Relaxed structures: Ia-3 Lu2O3(100) on Fm-3m BaS(100)

1 cell of Lu2O3(100) on 5 of BaS(100), with [010] along [01-3]; the film is strained by −1.4% and −1.4% in the plane and +1.5% along its normal. The learned potential PET-MAD placed the film on the substrate, for up to three pairs of terminations. DFT then relaxed up to 6 Å on each side of the interface, with the rest of the substrate held and the rest of the film rigid, and the same atoms of each slab alone.

The interface (30 Ba, 64 Lu, 96 O and 30 S atoms), relaxed in r2SCAN+rVV10:
220
Lattice="4.517 9.034 0 -9.034 4.517 0 0 0 53.76" pbc="T T F"
Ba -2.255 2.259 6.84
S -9.032 4.519 6.846
S -4.515 4.519 6.846
S 0.002 4.519 6.846
Ba -6.772 6.776 6.84
Ba -2.255 6.776 6.84
Ba 2.262 6.776 6.84
S -4.515 9.036 6.846
S 0.002 9.036 6.846
Ba -2.255 11.293 6.84
S -2.257 2.264 9.972
Ba -9.03 4.521 9.98
Ba -4.513 4.521 9.98
Ba 0.004 4.521 9.98
S -6.774 6.781 9.972
S -2.257 6.781 9.972
S 2.26 6.781 9.972
Ba -4.513 9.038 9.98
Ba 0.004 9.038 9.98
S -2.257 11.298 9.972
S 0 0 13.188
Ba -2.259 2.259 13.188
S -4.517 4.517 13.188
S 0 4.517 13.188
Ba -6.775 6.776 13.188
Ba -2.259 6.776 13.188
Ba 2.259 6.776 13.188
S -4.517 9.034 13.188
S 0 9.034 13.188
Ba -2.258 11.293 13.188
Ba 0 0 16.383
S -2.259 2.259 16.383
Ba -4.517 4.517 16.383
Ba 0 4.517 16.383
S -6.775 6.776 16.383
S -2.259 6.776 16.383
S 2.259 6.776 16.383
Ba -4.517 9.034 16.383
Ba 0 9.034 16.383
S -2.258 11.293 16.383
S -8.988 4.511 19.426
Ba -2.315 2.202 19.502
S -4.508 4.504 19.533
S -0.016 9.006 19.46
S -4.546 9.09 19.53
Ba 2.236 6.782 19.641
Ba -6.689 6.853 19.63
Ba -2.263 6.899 19.657
Ba -2.242 11.191 19.663
S -0.03 4.508 19.757
Ba -0.085 0.125 22.305
Ba -4.184 4.342 22.523
S -2.707 1.583 22.613
Ba 0.153 4.835 22.897
S -2.383 6.994 22.896
S -6.763 6.617 22.968
S 2.6 6.809 23.185
S -2.376 11.784 23.301
O -1.94 4.191 24.003
Ba -4.452 8.867 24.147
Ba -0.467 9.183 24.203
Lu -2.106 2.397 25.085
Lu -6.657 4.882 25.076
Lu -2.662 5.654 25.356
Lu 3.706 7.73 25.429
O -4.765 4.756 25.857
O -1.011 0.842 25.961
O 0.804 10.675 26.14
O -0.879 6.352 26.21
O -1.894 9.575 26.216
O -4.783 10.356 26.162
O -7.019 6.499 26.338
O -3.403 12.822 26.415
O -3.603 7.239 26.484
O -2.228 3.922 26.67
O 2.158 7.467 26.721
Lu -3.011 10.876 27.39
Lu -4.147 3.33 27.476
Lu -5.265 6.512 27.548
Lu -1.79 7.913 27.467
Lu 0.49 1.104 27.576
Lu 1.718 9.331 27.577
Lu -0.647 4.862 27.709
Lu 2.831 5.726 27.715
O -0.233 2.92 28.581
O -5.594 8.332 28.611
O 0.094 8.432 28.609
O -1.468 11.869 28.552
O -4.296 5.061 28.863
O 1.095 5.328 28.945
O 3.45 9.312 28.903
O -4.742 11.008 28.929
O -3.353 1.947 28.991
O -6.962 5.911 29.047
O -1.591 6.184 28.964
O -2.54 9.321 28.982
Lu 1.595 3.347 29.808
Lu -0.698 10.146 29.784
Lu -1.518 2.094 30.138
Lu -6.02 4.333 30.127
Lu 0.152 6.933 30.157
Lu -4.319 9.165 30.162
Lu -2.959 5.619 30.498
Lu 3.855 7.903 30.499
O -2.461 3.654 31.284
O -7.845 4.177 31.285
O 1.974 7.078 31.284
O -3.409 7.6 31.284
O 0.215 2.839 31.393
O -6.085 8.417 31.392
O -0.292 8.734 31.39
O -1.061 11.554 31.39
O -4.771 5.188 31.711
O -1.1 6.068 31.711
O 3.09 9.612 31.711
O -4.443 10.677 31.712
Lu 0.452 1.11 32.741
Lu -4.064 3.37 32.741
Lu -0.832 4.198 32.742
Lu 2.711 5.628 32.741
Lu -5.039 7.057 32.742
Lu -1.806 7.887 32.742
Lu 1.427 8.716 32.74
Lu -2.78 11.575 32.74
O 0.831 5.095 33.773
O -6.703 6.162 33.771
O -2.513 9.705 33.773
O 1.158 10.585 33.772
O -2.55 4.218 34.094
O -3.32 7.038 34.093
O 2.474 7.355 34.09
O -3.827 12.934 34.091
O -0.284 2.56 34.198
O -5.668 3.085 34.199
O -0.202 8.173 34.2
O -5.587 8.693 34.198
Lu 1.582 3.369 34.997
Lu -0.677 10.145 35.001
Lu -2.102 2.389 35.341
Lu -6.621 4.649 35.337
Lu 0.749 6.607 35.337
Lu -3.768 8.866 35.341
Lu -2.935 5.628 35.681
Lu 3.84 7.886 35.678
O -1.151 0.824 36.48
O -4.801 4.82 36.48
O -1.07 6.435 36.481
O -4.72 10.43 36.48
O 1.197 4.778 36.586
O -7.068 6.476 36.585
O -2.043 9.614 36.588
O 0.69 10.675 36.587
O -2.185 3.902 36.907
O -3.686 7.354 36.907
O 2.005 7.446 36.906
O -3.359 12.844 36.907
Lu 0.452 1.112 37.937
Lu -4.065 3.369 37.937
Lu -0.522 4.799 37.936
Lu 2.711 5.628 37.937
Lu -5.349 6.457 37.936
Lu -1.807 7.886 37.937
Lu 1.736 9.316 37.938
Lu -3.09 10.973 37.938
O -0.254 2.93 38.968
O -5.617 8.327 38.968
O 0.073 8.42 38.967
O -1.428 11.871 38.968
O -4.301 5.096 39.286
O -1.569 6.159 39.286
O 3.455 9.296 39.289
O -4.808 10.993 39.289
O -3.328 1.917 39.394
O 1.107 5.343 39.395
O -6.978 5.914 39.395
O -2.542 9.336 39.394
Lu 1.595 3.368 40.212
Lu -0.684 10.133 40.227
Lu -1.515 2.083 40.546
Lu -6.076 4.346 40.554
Lu 0.172 6.91 40.565
Lu -4.348 9.157 40.567
Lu -2.954 5.638 40.89
Lu 3.892 7.911 40.911
O 0.212 2.834 41.749
O -7.843 4.242 41.731
O 2.009 7.067 41.681
O -3.395 7.6 41.718
O -2.482 3.663 41.783
O -6.088 8.433 41.812
O -1.089 11.549 41.793
O -0.297 8.719 41.865
O -4.79 5.183 42.099
O 3.018 9.627 42.074
O -4.352 10.652 42.114
O -1.119 6.072 42.156
Lu -0.745 4.104 43.042
Lu -4.21 3.305 43.09
Lu 2.822 5.704 43.176
Lu -5.186 6.978 43.181
Lu -1.815 7.828 43.193
Lu 1.495 8.709 43.204
Lu 0.322 1.05 43.398
Lu -2.887 11.717 43.362
O 0.854 5.074 44.075
O 1.01 10.574 44.099
O -6.872 6.324 44.18
O -4.204 12.816 44.368
O -3.386 6.992 44.538
O 2.339 7.292 44.538
O -2.55 9.739 44.529
O -0.499 2.722 44.59
O -5.634 3.102 44.628
O -5.568 8.729 44.668
O -0.357 8.134 44.879
Lu -0.587 10.27 45.305
Lu 1.347 3.419 45.382
Lu 0.866 6.489 45.645
Lu -3.847 8.594 45.632
O 1.308 4.894 46.853

The strained slab of Ia-3 Lu2O3(100) alone (64 Lu and 96 O atoms), relaxed in r2SCAN+rVV10:
160
Lattice="4.517 9.034 0 -9.034 4.517 0 0 0 38.4" pbc="T T F"
O -2.66 4.093 7.783
Lu -2.216 2.501 8.983
Lu -6.564 4.885 9.038
Lu -2.731 5.57 9.24
Lu 3.766 7.781 9.327
O -0.927 0.897 9.654
O -4.837 4.756 9.947
O -0.899 6.267 10.008
O -4.745 10.452 9.972
O -6.989 6.497 10.075
O 0.861 10.735 10.104
O -1.719 9.722 10.227
O -3.338 12.826 10.161
O -3.536 7.154 10.425
O -2.226 3.929 10.522
O 2.208 7.499 10.528
Lu -1.709 7.951 11.2
Lu -2.984 10.842 11.261
Lu 0.457 1.173 11.415
Lu -4.156 3.296 11.444
Lu -5.214 6.515 11.431
Lu 1.66 9.323 11.437
Lu -6.167 10.213 11.502
Lu -0.635 4.899 11.556
O -0.236 2.929 12.416
O -5.606 8.336 12.463
O 0.112 8.409 12.486
O -1.495 11.893 12.458
O 3.471 9.322 12.707
O -4.3 5.071 12.768
O 1.119 5.338 12.769
O -6.985 5.922 12.849
O -1.575 6.184 12.826
O -2.552 9.29 12.841
O -4.784 10.995 12.786
O -3.363 1.91 12.911
Lu 1.597 3.368 13.661
Lu -0.736 10.121 13.655
Lu -1.519 2.095 14.01
Lu -6.036 4.352 14.003
Lu 0.151 6.924 14.014
Lu -4.322 9.166 14.013
Lu 3.848 7.896 14.345
Lu -2.949 5.635 14.36
O -2.465 3.657 15.144
O -7.849 4.179 15.145
O 1.97 7.081 15.144
O -3.413 7.603 15.144
O -0.296 8.737 15.25
O -1.065 11.557 15.25
O 0.211 2.842 15.253
O -6.089 8.42 15.252
O -4.775 5.191 15.571
O -1.104 6.071 15.571
O 3.086 9.615 15.571
O -4.447 10.68 15.572
Lu 0.448 1.113 16.601
Lu -4.068 3.373 16.601
Lu -0.836 4.201 16.602
Lu 2.707 5.63 16.601
Lu -5.043 7.06 16.602
Lu -1.81 7.89 16.602
Lu 1.423 8.719 16.6
Lu -2.784 11.577 16.6
O 0.827 5.098 17.633
O -6.707 6.165 17.631
O -2.516 9.708 17.632
O 1.154 10.588 17.632
O 2.47 7.357 17.95
O -2.554 4.221 17.954
O -3.324 7.041 17.953
O -3.831 12.937 17.951
O -0.288 2.563 18.058
O -5.672 3.087 18.059
O -0.206 8.176 18.06
O -5.591 8.695 18.058
Lu 1.578 3.372 18.857
Lu -0.681 10.148 18.861
Lu -2.106 2.392 19.201
Lu -6.624 4.652 19.197
Lu 0.745 6.609 19.198
Lu -3.772 8.868 19.201
Lu -2.939 5.631 19.541
Lu 3.836 7.889 19.538
O -1.155 0.827 20.34
O -4.805 4.823 20.34
O -1.074 6.438 20.341
O -4.723 10.432 20.34
O 1.193 4.781 20.446
O -7.072 6.479 20.445
O -2.047 9.617 20.448
O 0.686 10.678 20.448
O -2.189 3.904 20.767
O -3.69 7.356 20.766
O 2.001 7.449 20.766
O -3.363 12.846 20.767
Lu 0.448 1.114 21.797
Lu -4.069 3.372 21.796
Lu -0.525 4.802 21.796
Lu 2.707 5.631 21.797
Lu -5.353 6.46 21.796
Lu -1.811 7.889 21.797
Lu 1.733 9.319 21.798
Lu -3.094 10.976 21.798
O -0.258 2.933 22.828
O -5.621 8.329 22.827
O 0.069 8.423 22.827
O -1.431 11.874 22.828
O -4.305 5.099 23.146
O -1.573 6.162 23.146
O 3.452 9.299 23.149
O -4.812 10.996 23.149
O -3.332 1.92 23.254
O 1.103 5.346 23.255
O -6.982 5.917 23.255
O -2.546 9.339 23.254
Lu 1.591 3.371 24.072
Lu -0.688 10.136 24.087
Lu -1.519 2.085 24.406
Lu -6.08 4.349 24.414
Lu 0.169 6.913 24.425
Lu -4.352 9.16 24.427
Lu -2.958 5.641 24.75
Lu 3.889 7.914 24.771
O 2.005 7.07 25.541
O 0.208 2.837 25.609
O -2.485 3.666 25.643
O -7.847 4.245 25.591
O -3.399 7.603 25.578
O -6.091 8.436 25.672
O -0.3 8.721 25.725
O -1.093 11.552 25.653
O 3.014 9.63 25.933
O -4.794 5.186 25.959
O -1.123 6.074 26.016
O -4.356 10.655 25.974
Lu -4.214 3.308 26.95
Lu -0.749 4.107 26.902
Lu 2.818 5.707 27.036
Lu -5.19 6.981 27.041
Lu -1.819 7.83 27.053
Lu 1.491 8.712 27.064
Lu -2.891 11.72 27.222
Lu 0.319 1.052 27.258
O 0.85 5.077 27.935
O -6.876 6.327 28.04
O 1.006 10.577 27.959
O -4.208 12.819 28.228
O -3.39 6.994 28.398
O 2.336 7.295 28.398
O -2.554 9.742 28.389
O -0.503 2.725 28.45
O -5.638 3.104 28.488
O -5.571 8.731 28.528
O -0.361 8.137 28.739
Lu 1.343 3.421 29.242
Lu -0.591 10.273 29.165
Lu 0.863 6.492 29.505
Lu -3.851 8.597 29.492
O 1.304 4.897 30.713

The interface (30 Ba, 64 Lu, 96 O and 30 S atoms), relaxed in r2SCAN+rVV10:
220
Lattice="4.517 9.034 0 -9.034 4.517 0 0 0 53.76" pbc="T T F"
Ba -2.255 2.259 6.722
S -9.032 4.519 6.728
S -4.515 4.519 6.728
S 0.002 4.519 6.728
Ba -6.772 6.776 6.722
Ba -2.255 6.776 6.722
Ba 2.262 6.776 6.722
S -4.515 9.036 6.728
S 0.002 9.036 6.728
Ba -2.255 11.293 6.722
S -2.257 2.264 9.854
Ba -9.03 4.521 9.862
Ba -4.513 4.521 9.862
Ba 0.004 4.521 9.862
S -6.774 6.781 9.854
S -2.257 6.781 9.854
S 2.26 6.781 9.854
Ba -4.513 9.038 9.862
Ba 0.004 9.038 9.862
S -2.257 11.298 9.854
S 0 0 13.071
Ba -2.259 2.259 13.071
S -4.517 4.517 13.071
S 0 4.517 13.071
Ba -6.775 6.776 13.071
Ba -2.259 6.776 13.071
Ba 2.259 6.776 13.071
S -4.517 9.034 13.071
S 0 9.034 13.071
Ba -2.258 11.293 13.071
Ba 0 0 16.265
S -2.259 2.259 16.265
Ba -4.517 4.517 16.265
Ba 0 4.517 16.265
S -6.775 6.776 16.265
S -2.259 6.776 16.265
S 2.259 6.776 16.265
Ba -4.517 9.034 16.265
Ba 0 9.034 16.265
S -2.258 11.293 16.265
Ba -2.28 2.289 19.307
S -4.607 9.053 19.303
S -4.486 4.478 19.378
S -0.03 4.584 19.398
Ba -6.728 6.812 19.372
Ba 2.361 6.906 19.49
S 0.07 9.077 19.457
Ba -2.372 11.065 19.523
S -8.993 4.59 19.682
Ba -2.318 6.888 19.769
Ba -5.693 4.086 22.202
Ba 0.611 4.906 22.258
S -6.787 6.987 22.45
S -2.688 10.276 22.844
S -1.801 6.459 22.978
Ba -0.147 0.749 23.152
S 2.443 7.085 23.223
O -4.141 4.253 24.002
O -7.399 4.043 24.165
Ba -4.375 7.881 24.277
Ba -0.244 9.135 24.279
Lu -3.946 11.449 25.048
Lu -2.486 5.013 25.138
Lu -5.587 3.912 25.513
Lu 1.413 6.129 25.545
O -0.557 5.236 26.038
S -1.121 1.629 26.065
O -0.471 10.856 26.147
O -2.888 6.779 26.193
O 3.293 6.918 26.225
O -3.626 9.69 26.211
O -6.015 5.847 26.277
O 0.635 7.76 26.573
O -3.737 4.266 26.731
O 1.983 4.481 26.668
O -2.826 12.316 26.725
Lu -3.413 2.397 27.604
Lu 0.109 3.851 27.565
Lu -7.59 5.221 27.601
Lu -4.413 6.101 27.644
Lu -1.151 6.899 27.553
Lu 2.515 8.326 27.63
Lu -5.299 9.75 27.634
Lu -2.075 10.503 27.583
O -1.366 8.718 28.636
O -1.766 3.317 28.69
O -5.068 7.903 28.687
O 4.324 8.858 28.709
O -0.082 5.529 28.896
O 0.879 2.379 28.952
O -5.94 5.213 28.985
O 2.66 6.647 28.954
O 1.688 9.784 28.994
O -0.579 11.414 28.958
O -2.739 6.375 29.05
O -3.68 10.283 29.078
Lu -0.974 1.573 29.837
Lu -3.222 8.319 29.873
Lu -1.817 4.81 30.201
Lu -6.342 7.053 30.198
Lu -0.133 9.603 30.192
Lu -4.636 11.86 30.215
Lu -5.492 3.805 30.541
Lu 1.285 6.077 30.526
O 1.762 4.096 31.336
O -3.625 4.62 31.336
O 0.815 8.051 31.337
O -2.834 12.045 31.336
O -1.366 2.969 31.444
O -4.588 7.794 31.442
O -1.871 8.871 31.442
O 3.942 9.18 31.445
O -6.236 5.548 31.763
O -0.543 5.639 31.764
O 3.119 6.509 31.763
O -0.221 11.117 31.763
Lu -3.081 2.99 32.795
Lu 0.159 3.815 32.793
Lu -7.893 4.641 32.795
Lu -4.357 6.074 32.794
Lu -0.823 7.508 32.792
Lu 2.418 8.332 32.793
Lu -5.634 9.158 32.792
Lu -2.099 10.592 32.794
O 0.861 1.992 33.825
O -2.479 6.6 33.825
O -3.977 10.065 33.824
O 1.718 10.156 33.823
O -4.128 4.354 34.145
O 1.682 4.662 34.142
O 0.893 7.486 34.143
O -2.329 12.312 34.146
O -1.444 3.533 34.251
O -5.091 7.529 34.252
O 4.019 8.613 34.25
O -1.365 9.137 34.251
Lu -0.97 1.557 35.049
Lu -3.228 8.333 35.053
Lu -2.397 5.092 35.393
Lu -6.915 7.35 35.39
Lu 0.458 9.314 35.389
Lu -4.061 11.573 35.393
Lu -5.487 3.816 35.733
Lu 1.288 6.074 35.73
O -0.575 5.269 36.532
O -5.961 5.792 36.533
O 3.15 6.878 36.532
O -0.497 10.872 36.532
O 0.388 2.095 36.638
O -2.833 6.921 36.64
O -3.624 9.745 36.64
O 2.188 10.052 36.638
O -3.656 4.251 36.959
O 2.038 4.342 36.958
O 0.54 7.806 36.959
O -2.801 12.414 36.959
Lu -3.376 2.383 37.988
Lu 0.159 3.816 37.989
Lu -7.598 5.249 37.988
Lu -4.358 6.073 37.989
Lu -1.118 6.899 37.99
Lu 2.418 8.333 37.989
Lu -5.34 9.766 37.99
Lu -2.099 10.591 37.989
O -1.719 3.289 39.02
O -5.058 7.898 39.019
O -1.397 8.768 39.02
O 4.297 8.859 39.02
O -5.882 5.228 39.339
O -0.071 5.537 39.342
O 2.647 6.612 39.341
O -0.576 11.438 39.338
O 0.894 2.362 39.447
O -2.756 6.355 39.446
O 1.685 9.787 39.447
O -3.703 10.309 39.446
Lu -0.971 1.559 40.227
Lu -3.23 8.333 40.261
Lu -1.803 4.802 40.61
Lu -6.349 7.073 40.616
Lu -0.108 9.593 40.616
Lu -4.657 11.864 40.61
Lu 1.288 6.074 40.934
Lu -5.488 3.817 40.989
O 1.716 4.106 41.746
O 0.863 8.042 41.746
O -1.288 2.973 41.8
O 3.863 9.176 41.798
O -3.603 4.589 41.898
O -4.604 7.793 41.871
O -1.855 8.872 41.871
O -2.854 12.079 41.898
O -0.589 5.703 42.14
O 3.165 6.447 42.141
O -6.203 5.539 42.19
O -0.255 11.13 42.189
Lu -2.892 2.812 43.136
Lu -8.089 4.821 43.134
Lu -4.327 6.184 43.167
Lu -2.132 10.484 43.166
Lu -0.72 7.489 43.255
Lu -5.739 9.179 43.255
Lu 0.06 3.975 43.373
Lu 2.51 8.174 43.373
O 0.907 2.136 44.11
O -2.542 6.825 44.133
O -3.917 9.848 44.134
O 1.662 10.011 44.107
O -1.589 3.445 44.618
O 1.678 4.706 44.6
O 0.894 7.437 44.6
O 4.158 8.708 44.615
O -5.095 7.335 44.875
O -1.359 9.34 44.876
Lu -3.23 8.337 45.311
Lu -7.093 7.484 45.707
Lu 0.631 9.178 45.709
Lu -0.974 1.562 45.779
O 0.603 2.203 46.949
O 1.966 9.95 46.948

The strained slab of Ia-3 Lu2O3(100) alone (64 Lu and 96 O atoms), relaxed in r2SCAN+rVV10:
160
Lattice="4.517 9.034 0 -9.034 4.517 0 0 0 38.4" pbc="T T F"
O -3.879 4.425 7.744
O -2.476 12.194 7.745
Lu -5.435 3.792 8.916
Lu -2.518 5.195 8.945
Lu -3.835 11.42 8.945
Lu 1.341 6.049 9.343
O -0.52 5.056 9.789
O 3.202 7.042 9.789
O -6.034 5.672 10.053
O -2.777 6.906 10.071
O -3.575 9.709 10.071
O -0.319 10.944 10.052
O -3.553 4.359 10.535
O 2.014 4.581 10.542
O 0.668 7.517 10.542
O -2.8 12.256 10.536
Lu -4.385 6.185 11.283
Lu -1.967 10.43 11.283
Lu -1.165 6.891 11.402
Lu -5.187 9.724 11.402
Lu -3.526 2.535 11.506
Lu 0.244 3.923 11.488
Lu -7.344 5.045 11.507
Lu 2.438 8.175 11.488
O -1.624 3.253 12.428
O 4.306 8.845 12.428
O -5.037 7.922 12.477
O -1.315 8.693 12.477
O 0.968 2.298 12.718
O 1.714 9.8 12.718
O -5.75 5.208 12.829
O -0.036 5.511 12.771
O 2.718 6.587 12.771
O -0.602 11.406 12.829
O -2.734 6.34 12.884
O -3.618 10.274 12.885
Lu -0.918 1.532 13.611
Lu -3.176 8.307 13.669
Lu -1.777 4.781 14
Lu -6.255 7.034 13.999
Lu -0.096 9.58 13.999
Lu -4.575 11.834 14
Lu -5.434 3.79 14.392
Lu 1.341 6.049 14.366
O 1.815 4.071 15.145
O -3.572 4.595 15.145
O 0.868 8.026 15.146
O -2.78 12.02 15.145
O -1.313 2.944 15.253
O -4.535 7.769 15.251
O -1.817 8.845 15.251
O 3.995 9.155 15.254
O -6.183 5.523 15.572
O -0.49 5.614 15.572
O 3.172 6.484 15.572
O -0.168 11.092 15.572
Lu -3.028 2.965 16.603
Lu 0.212 3.79 16.602
Lu -7.84 4.615 16.603
Lu -4.304 6.049 16.603
Lu -0.77 7.483 16.601
Lu 2.471 8.307 16.602
Lu -5.581 9.133 16.601
Lu -2.046 10.566 16.602
O 0.914 1.967 17.634
O -2.426 6.575 17.633
O -3.924 10.04 17.633
O 1.771 10.131 17.632
O -4.075 4.329 17.954
O 1.736 4.637 17.951
O 0.947 7.461 17.952
O -2.276 12.287 17.955
O -1.391 3.508 18.059
O -5.037 7.504 18.061
O 4.072 8.588 18.059
O -1.312 9.112 18.06
Lu -0.917 1.532 18.858
Lu -3.175 8.307 18.862
Lu -2.344 5.067 19.201
Lu -6.862 7.325 19.198
Lu 0.511 9.289 19.198
Lu -4.007 11.548 19.202
Lu -5.434 3.79 19.542
Lu 1.341 6.049 19.539
O -0.522 5.244 20.341
O -5.907 5.767 20.342
O 3.204 6.853 20.341
O -0.444 10.847 20.341
O 0.441 2.07 20.447
O -2.78 6.896 20.449
O -3.571 9.719 20.448
O 2.241 10.027 20.446
O -3.603 4.226 20.767
O 2.091 4.316 20.767
O 0.593 7.781 20.768
O -2.748 12.389 20.768
Lu -3.322 2.357 21.797
Lu 0.212 3.791 21.798
Lu -7.545 5.224 21.797
Lu -4.305 6.048 21.798
Lu -1.065 6.874 21.799
Lu 2.471 8.308 21.798
Lu -5.286 9.741 21.799
Lu -2.046 10.566 21.797
O -1.666 3.264 22.828
O -5.005 7.872 22.828
O -1.344 8.742 22.829
O 4.35 8.834 22.829
O -5.829 5.202 23.147
O 2.7 6.587 23.15
O -0.523 11.413 23.146
O -0.017 5.511 23.15
O 0.947 2.337 23.256
O -2.703 6.33 23.255
O 1.738 9.762 23.256
O -3.65 10.284 23.255
Lu -0.918 1.533 24.036
Lu -3.177 8.307 24.069
Lu -1.75 4.777 24.419
Lu -6.296 7.048 24.424
Lu -0.055 9.568 24.425
Lu -4.604 11.839 24.419
Lu 1.341 6.049 24.743
Lu -5.434 3.792 24.798
O -1.235 2.948 25.608
O 1.769 4.081 25.555
O 0.916 8.017 25.555
O 3.916 9.151 25.607
O -3.55 4.563 25.707
O -4.551 7.768 25.68
O -1.802 8.847 25.68
O -2.801 12.053 25.706
O -0.536 5.677 25.949
O -6.15 5.514 25.999
O -5.816 10.939 25.95
O -0.202 11.104 25.997
Lu -2.838 2.786 26.944
Lu -8.035 4.796 26.943
Lu -4.274 6.158 26.976
Lu -2.079 10.459 26.975
Lu -0.667 7.464 27.063
Lu -5.686 9.153 27.064
Lu 0.114 3.949 27.182
Lu 2.563 8.149 27.182
O 0.961 2.111 27.919
O -2.489 6.8 27.942
O -3.864 9.823 27.942
O 1.715 9.986 27.916
O -1.536 3.42 28.427
O 1.731 4.681 28.408
O 0.947 7.412 28.409
O 4.211 8.683 28.424
O -5.042 7.31 28.684
O -1.306 9.315 28.685
Lu -3.177 8.312 29.12
Lu -7.039 7.459 29.516
Lu 0.684 9.153 29.518
Lu -0.921 1.537 29.588
O 0.657 2.178 30.758
O 2.02 9.925 30.757
